Relaxed structures: Pnma SrH2(100) on Pmc21 AlGaN2(100) [wurtzite (11-20)]

2 cells of SrH2(100) on 2 of AlGaN2(100), with [010] along [01-1]; the film is strained by +3.7% and −4.5% in the plane and +0.3% along its normal. The learned potential PET-MAD placed the film on the substrate, for up to three pairs of terminations. DFT then relaxed up to 6 Å on each side of the interface, with the rest of the substrate held and the rest of the film rigid, and the same atoms of each slab alone.

The interface (24 Al, 24 Ga, 48 H, 48 N and 24 Sr atoms), relaxed in r2SCAN+rVV10:
168
Lattice="5.0877 5.4351 0 -5.0877 5.4351 0 0 0 50.4" pbc="T T F"
N 0.616 0.947 6.951
N -1.93 4.485 6.951
N 3.158 4.485 6.951
N 0.616 6.382 6.951
Ga -0.12 4.695 7.13
Ga -2.664 6.171 7.13
Ga 2.424 6.171 7.13
Ga -0.12 10.13 7.13
Al 0.004 1.836 8.458
Al -2.543 3.597 8.457
N 0.656 3.588 8.484
Al 2.545 3.597 8.457
N -1.884 7.28 8.483
Al 0.004 7.271 8.458
N 3.203 7.28 8.483
N 0.656 9.024 8.484
N 0.579 0.952 10.06
N -1.966 4.481 10.06
Ga -0.004 4.528 10.084
N 3.122 4.481 10.06
Ga -2.547 6.341 10.084
Ga 2.541 6.341 10.084
N 0.579 6.388 10.06
Ga -0.004 9.963 10.084
Al -0.002 1.818 11.635
Al -2.546 3.617 11.635
N 0.649 3.585 11.634
Al 2.541 3.617 11.635
N -1.894 7.285 11.633
Al -0.002 7.253 11.635
N 3.194 7.285 11.633
N 0.649 9.02 11.634
N 0.58 0.944 13.203
N -1.963 4.491 13.203
Ga -0.002 4.52 13.203
N 3.124 4.491 13.203
Ga -2.546 6.35 13.203
N 0.58 6.379 13.203
Ga 2.542 6.35 13.203
Ga -0.002 9.955 13.203
Al 0 1.816 14.773
Al -2.544 3.619 14.773
N 0.655 3.581 14.773
Al 2.544 3.619 14.773
N -1.889 7.289 14.773
Al 0 7.251 14.773
N 3.199 7.289 14.773
N 0.655 9.017 14.773
N 0.58 0.944 16.344
N -1.963 4.491 16.344
Ga -0.002 4.52 16.344
N 3.124 4.491 16.344
Ga -2.546 6.35 16.344
N 0.58 6.379 16.344
Ga 2.542 6.35 16.344
Ga -0.002 9.955 16.344
Al 0 1.816 17.915
Al -2.544 3.619 17.915
N 0.655 3.581 17.915
Al 2.544 3.619 17.915
N -1.889 7.289 17.915
Al 0 7.251 17.915
N 3.199 7.289 17.915
N 0.655 9.017 17.915
N 0.584 0.943 19.479
N -1.955 4.495 19.479
Ga 0.004 4.518 19.495
N 3.128 4.497 19.483
Ga -2.543 6.351 19.478
N 0.59 6.372 19.482
Ga 2.545 6.35 19.493
Ga -0.002 9.956 19.477
Al -0.004 1.829 21.033
Al -2.54 3.615 21.037
Al 2.544 3.623 21.047
Al 0.011 7.245 21.042
N -1.882 7.286 21.04
N 0.653 9.02 21.039
N 0.654 3.592 21.083
N 3.193 7.281 21.078
N 0.586 0.94 22.585
N -1.938 4.483 22.602
N 3.12 4.517 22.627
Ga -2.545 6.322 22.604
N 0.606 6.366 22.637
Ga -0.009 9.969 22.612
Ga 0.015 4.515 22.708
Ga 2.567 6.375 22.708
Al -0.091 7.377 24.031
Al 0.013 1.859 24.083
Al 2.5 3.519 24.077
Al -2.601 3.555 24.074
N -1.915 7.267 24.112
N 0.658 9.039 24.118
N 0.665 3.606 24.322
N 3.241 7.293 24.325
H -2.292 4.445 25.528
H 0.571 1.112 25.581
H 3.171 4.021 25.612
H 0.158 6.974 25.65
Sr 1.801 5.706 26.491
Sr -2.11 6.786 26.505
Sr 0.411 9.6 26.487
Sr -0.775 2.971 26.686
H -0.439 5.226 27.316
H 2.033 7.969 27.287
H 1.505 2.943 27.909
H 4.041 5.782 27.877
H -3.102 5.208 28.33
H -0.592 7.991 28.298
H 1.507 5.805 29.012
H -1.042 3.09 29.119
Sr -0.772 5.436 29.678
Sr 1.752 8.147 29.661
Sr 0.473 1.322 29.786
Sr 2.999 4.054 29.758
H -2.347 7.156 30.394
H 0.181 9.867 30.39
H 0.738 3.913 31.125
H 3.282 6.63 31.125
H -2.33 4.385 31.477
H 0.214 7.103 31.477
H 0.748 1.146 32.212
H 3.292 3.864 32.212
Sr -2.073 6.963 32.824
Sr 0.471 9.68 32.824
Sr -0.8 2.885 32.947
Sr 1.743 5.603 32.947
H -0.524 5.221 33.558
H 2.02 7.939 33.558
H 1.487 3.026 34.294
H 4.031 5.744 34.294
H -3.08 5.278 34.647
H -0.536 7.996 34.647
H -1.069 3.084 35.382
H 1.474 5.801 35.382
Sr -0.792 5.42 35.995
Sr 1.752 8.137 35.995
Sr 0.483 1.344 36.115
Sr 3.027 4.061 36.115
H -2.339 7.159 36.729
H 0.205 9.876 36.729
H 0.738 3.913 37.464
H 3.282 6.63 37.464
H -2.33 4.385 37.816
H 0.214 7.103 37.816
H 0.769 1.154 38.524
H 3.313 3.871 38.524
Sr -2.064 6.989 39.194
Sr 0.48 9.707 39.194
Sr -0.791 2.87 39.27
Sr 1.753 5.587 39.27
H -0.529 5.222 39.869
H 2.015 7.939 39.869
H 1.49 3.071 40.634
H 4.034 5.788 40.634
H -3.06 5.306 41.015
H -0.516 8.023 41.015
H -1.16 3.12 41.638
H 1.384 5.838 41.638
Sr -0.791 5.361 42.281
Sr 1.753 8.079 42.281
Sr 0.454 1.449 42.588
Sr 2.998 4.166 42.588
H -2.217 7.119 43.219
H 0.327 9.837 43.219
H 0.718 3.813 43.483
H 3.262 6.531 43.483

The strained slab of Pnma SrH2(100) alone (48 H and 24 Sr atoms), relaxed in r2SCAN+rVV10:
72
Lattice="5.0877 5.4351 0 -5.0877 5.4351 0 0 0 32" pbc="T T F"
H -2.301 4.498 6.996
H 0.243 7.216 6.997
H 0.618 1.177 7.243
H 3.161 3.896 7.245
Sr -2.048 6.855 7.892
Sr 0.496 9.573 7.892
Sr -0.796 2.945 8.202
Sr 1.747 5.665 8.202
H -0.438 5.187 8.814
H 2.106 7.906 8.814
H 1.481 3.014 9.447
H 4.025 5.735 9.446
H -3.063 5.219 9.825
H -0.519 7.935 9.825
H -1.043 3.082 10.596
H 1.501 5.799 10.596
Sr -0.782 5.432 11.207
Sr 1.763 8.15 11.208
Sr 0.485 1.318 11.29
Sr 3.029 4.035 11.29
H -2.341 7.151 11.928
H 0.203 9.868 11.927
H 0.747 3.916 12.652
H 3.291 6.633 12.652
H -2.321 4.388 13.004
H 0.223 7.106 13.004
H 0.757 1.149 13.739
H 3.301 3.867 13.739
Sr -2.064 6.966 14.351
Sr 0.48 9.683 14.351
Sr -0.792 2.889 14.473
Sr 1.752 5.606 14.473
H -0.515 5.224 15.085
H 2.029 7.941 15.085
H 1.496 3.029 15.82
H 4.04 5.747 15.82
H -3.071 5.281 16.174
H -0.528 7.999 16.174
H -1.061 3.087 16.908
H 1.483 5.804 16.908
Sr -0.783 5.423 17.522
Sr 1.761 8.14 17.522
Sr 0.492 1.347 17.642
Sr 3.036 4.064 17.642
H -2.33 7.162 18.256
H 0.214 9.879 18.256
H 0.747 3.916 18.99
H 3.291 6.633 18.99
H -2.321 4.388 19.343
H 0.223 7.106 19.343
H 0.778 1.157 20.051
H 3.322 3.874 20.051
Sr -2.055 6.992 20.721
Sr 0.489 9.71 20.721
Sr -0.782 2.873 20.797
Sr 1.762 5.59 20.797
H -0.52 5.225 21.395
H 2.023 7.942 21.395
H 1.499 3.074 22.161
H 4.043 5.791 22.161
H -3.051 5.308 22.542
H -0.507 8.026 22.542
H -1.151 3.123 23.164
H 1.393 5.841 23.164
Sr -0.782 5.364 23.808
Sr 1.761 8.082 23.808
Sr 0.463 1.452 24.115
Sr 3.006 4.169 24.115
H -2.208 7.122 24.746
H 0.336 9.84 24.746
H 0.727 3.817 25.01
H 3.27 6.534 25.01

The interface (24 Al, 24 Ga, 48 H, 48 N and 24 Sr atoms), relaxed in r2SCAN+rVV10:
168
Lattice="5.0877 5.4351 0 -5.0877 5.4351 0 0 0 50.4" pbc="T T F"
N 0.689 3.591 6.942
N -1.853 7.279 6.942
N 3.234 7.279 6.942
N 0.689 9.027 6.942
Al -0.094 1.993 7.154
Al -2.639 3.441 7.157
Al 2.449 3.441 7.157
Al -0.094 7.428 7.154
N 0.597 0.937 8.51
N -1.947 4.497 8.512
Ga 0.01 4.534 8.46
N 3.14 4.497 8.512
Ga -2.534 6.335 8.458
Ga 2.554 6.335 8.458
N 0.597 6.372 8.51
Ga 0.01 9.969 8.46
Al 0.003 1.819 10.1
Al -2.542 3.615 10.101
N 0.65 3.593 10.076
Al 2.545 3.615 10.101
N -1.893 7.277 10.076
Al 0.003 7.254 10.1
N 3.195 7.277 10.076
N 0.65 9.028 10.076
Ga 0.003 4.521 11.65
Ga -2.541 6.348 11.65
Ga 2.547 6.348 11.65
Ga 0.004 9.956 11.65
N 0.588 0.94 11.653
N -1.956 4.494 11.654
N 3.132 4.494 11.654
N 0.588 6.375 11.653
Al 0 1.816 13.219
Al -2.544 3.619 13.219
N 0.655 3.581 13.219
Al 2.544 3.619 13.219
N -1.889 7.289 13.219
Al 0 7.251 13.219
N 3.199 7.289 13.219
N 0.655 9.017 13.219
N 0.58 0.944 14.789
N -1.963 4.491 14.789
Ga -0.002 4.52 14.789
N 3.124 4.491 14.789
Ga -2.546 6.35 14.789
N 0.58 6.379 14.789
Ga 2.542 6.35 14.789
Ga -0.002 9.955 14.789
Al 0 1.816 16.36
Al -2.544 3.619 16.36
N 0.655 3.581 16.36
Al 2.544 3.619 16.36
N -1.889 7.289 16.36
Al 0 7.251 16.36
N 3.199 7.289 16.36
N 0.655 9.017 16.36
N 0.58 0.944 17.931
N -1.963 4.491 17.931
Ga -0.002 4.52 17.931
N 3.124 4.491 17.931
Ga -2.546 6.35 17.931
N 0.58 6.379 17.931
Ga 2.542 6.35 17.931
Ga -0.002 9.955 17.931
Al -0.003 1.815 19.511
Al -2.544 3.618 19.511
N 0.649 3.582 19.501
Al 2.538 3.618 19.492
N -1.895 7.284 19.497
Al -0.001 7.254 19.491
N 3.197 7.287 19.508
N 0.652 9.023 19.502
N 3.12 4.497 21.048
Ga -2.562 6.332 21.046
N 0.587 6.377 21.046
N 0.571 0.947 21.094
N -1.966 4.481 21.097
Ga -0.01 4.518 21.063
Ga 2.544 6.355 21.074
Ga -0.009 9.964 21.062
N 0.642 3.563 22.64
Al 2.528 3.612 22.613
N -1.897 7.293 22.592
Al -0.009 7.276 22.601
N 0.662 9.028 22.634
Al 0.014 1.791 22.721
Al -2.539 3.625 22.716
N 3.209 7.294 22.688
N 3.126 4.486 24.11
Ga -0.051 4.609 24.093
Ga 2.44 6.245 24.093
Ga -2.533 6.331 24.103
N 0.556 6.396 24.096
Ga -0.073 9.996 24.116
N 0.614 0.921 24.306
N -1.959 4.477 24.302
H -1.994 7.064 25.541
H 0.618 4.161 25.572
H 0.196 9.181 25.629
H 2.658 6.568 25.772
Sr -0.927 2.731 26.492
Sr 2.841 3.955 26.481
Sr 0.298 6.744 26.501
Sr -3.471 5.401 26.688
H 1.274 2.281 27.301
H -1.212 5.021 27.308
H 4.386 5.496 27.891
H 1.831 8.326 27.868
H 1.36 5.11 28.297
H -1.214 7.799 28.327
H -0.698 2.883 29.011
H -3.239 5.605 29.12
Sr 1.58 2.515 29.666
Sr -0.949 5.222 29.668
Sr 2.873 6.588 29.75
Sr 0.31 9.294 29.786
H 3.131 4.256 30.395
H 0.603 6.965 30.386
H 0.056 0.998 31.122
H -2.488 3.716 31.122
H 0.579 4.188 31.475
H -1.964 6.906 31.475
H 2.589 6.384 32.21
H 0.045 9.101 32.21
Sr 2.867 4.048 32.822
Sr 0.323 6.766 32.822
Sr -0.95 2.688 32.944
Sr -3.494 5.406 32.944
H 1.317 2.306 33.556
H -1.227 5.024 33.556
H 4.394 5.546 34.291
H 1.851 8.264 34.291
H 1.33 5.081 34.645
H -1.214 7.798 34.645
H -0.681 2.886 35.379
H -3.225 5.604 35.379
Sr 1.585 2.505 35.992
Sr -0.959 5.222 35.992
Sr 2.854 6.582 36.112
Sr 0.311 9.299 36.112
H 3.132 4.244 36.727
H 0.589 6.962 36.727
H 0.056 0.998 37.461
H -2.488 3.716 37.461
H 0.579 4.188 37.813
H -1.964 6.906 37.813
H 2.568 6.391 38.522
H 0.024 9.109 38.522
Sr 2.857 4.074 39.191
Sr 0.313 6.792 39.191
Sr -0.959 2.672 39.268
Sr -3.503 5.39 39.268
H 1.323 2.307 39.866
H -1.221 5.024 39.866
H 4.391 5.591 40.632
H 1.847 8.308 40.632
H 1.31 5.108 41.013
H -1.234 7.826 41.013
H -0.59 2.923 41.635
H -3.134 5.641 41.635
Sr 1.585 2.446 42.279
Sr -0.959 5.164 42.279
Sr 2.884 6.686 42.586
Sr 0.34 9.404 42.586
H 3.01 4.204 43.216
H 0.466 6.922 43.216
H 0.076 0.899 43.48
H -2.468 3.616 43.48
